Relaxed point defects in Rb2ZrI6 (Fm-3m)

Each is one defect in a periodic cell, named by the atoms that it adds and removes. Nearby atoms may have rearranged, and its site needn't be the most stable one. Unless it was free, the lattice is the bulk crystal's, which may come from another functional.

One interstitial H atom (HI36Rb12Zr6, charge +1), loosely relaxed in r2SCAN+rVV10:
55
Lattice="11.4935 -5.7467 5.7467 11.4935 5.7467 -5.7467 5.7467 11.4935 5.7467" pbc="T T T"
I 11.652 5.772 -2.872
Rb 14.365 8.874 -2.736
I 19.984 5.745 -0.221
I 8.618 5.718 -0.062
Zr 11.459 -0.026 0.032
I 11.488 2.838 -0.021
I 5.73 2.896 0.002
I 17.175 2.913 -0.004
I 11.505 8.647 -0.016
I 17.198 8.613 -0.019
I 14.331 11.552 0.012
I 8.596 0.009 0.068
Zr 22.79 0.001 0.093
I 14.321 5.758 0.085
Zr 17.138 5.767 0.069
I 17.204 14.408 0.108
H 3.776 0.005 1.395
Rb 8.699 8.438 2.736
Rb 14.414 -2.716 2.762
I 5.509 0.007 2.841
I 11.457 11.483 2.835
I 11.519 -0.006 2.882
I 17.245 0.038 2.883
Rb 8.658 2.93 2.857
Rb 14.34 2.854 2.907
Rb 20.092 2.941 2.926
I 11.516 5.719 2.909
I 5.79 5.774 2.86
I 17.265 5.766 2.879
I 22.946 5.769 2.852
Rb 14.336 8.644 2.916
Rb 20.125 8.64 2.858
I 17.196 11.429 2.913
I 22.956 11.472 2.879
Rb 20.076 14.122 2.991
Rb 14.308 14.252 2.959
I 14.385 -0.019 5.744
Zr 17.244 0.008 5.741
I 20.113 5.746 5.697
Zr 22.957 5.764 5.726
I 11.488 8.597 5.74
I 22.96 8.617 5.743
I 8.666 11.491 5.672
I 25.79 11.491 5.701
I 11.443 -2.91 5.786
I 11.463 2.874 5.752
I 17.229 2.868 5.778
Zr 11.495 5.73 5.768
I 8.632 5.755 5.754
I 17.211 8.608 5.808
I 20.072 11.465 5.765
I 14.363 5.726 5.855
Rb 14.317 8.677 8.531
Rb 14.316 2.784 8.554
I 17.551 5.719 8.772

One interstitial H atom (HI36Rb12Zr6, charge -1), loosely relaxed in r2SCAN+rVV10:
55
Lattice="11.4935 -5.7467 5.7467 11.4935 5.7467 -5.7467 5.7467 11.4935 5.7467" pbc="T T T"
Rb 8.76 2.877 -2.876
I 11.458 5.778 -2.935
Rb 14.357 8.475 -2.89
I 14.347 0.072 -0.072
I 8.648 -0.018 0.021
Zr 11.512 0 0.002
I 5.723 2.89 0.037
I 11.475 2.862 0.016
I 17.289 2.878 0.041
I 8.599 5.721 -0.045
I 14.382 5.693 -0.015
Zr 17.243 5.727 -0.006
I 20.102 5.753 0.019
I 11.54 8.639 -0.039
I 17.213 8.602 -0.046
I 14.345 11.54 0.022
I 17.199 14.428 -0.036
I 19.961 -0.221 0.223
Rb 19.936 14.542 2.697
I 17.205 5.8 2.845
Rb 14.343 8.641 2.849
Rb 8.696 -2.947 2.948
I 17.083 -0.076 2.904
I 5.765 -0.04 2.887
I 11.545 -0.025 2.863
Rb 20.221 2.768 2.859
Rb 8.596 2.897 2.853
Rb 14.389 2.856 2.89
I 5.792 5.783 2.859
I 11.463 5.8 2.89
I 23.04 5.885 2.903
Rb 20.135 8.605 2.893
I 11.472 11.454 2.856
I 17.225 11.476 2.885
I 23.034 11.455 2.869
Rb 14.34 -2.978 2.981
Rb 8.609 8.64 3.015
H 10.239 -4.508 4.521
Zr 11.291 -5.555 5.557
I 17.298 2.845 5.618
I 20.144 5.657 5.609
Zr 17.235 0.004 5.745
I 11.455 2.904 5.697
I 14.352 5.725 5.737
Zr 22.982 5.752 5.743
I 8.549 11.532 5.704
I 14.397 0.147 5.838
I 8.633 5.769 5.803
Zr 11.494 5.756 5.765
I 11.518 8.61 5.787
I 17.287 8.632 5.77
I 22.827 8.591 5.822
I 11.68 -2.721 5.948
I 17.43 5.556 8.468
Rb 14.472 2.893 8.723
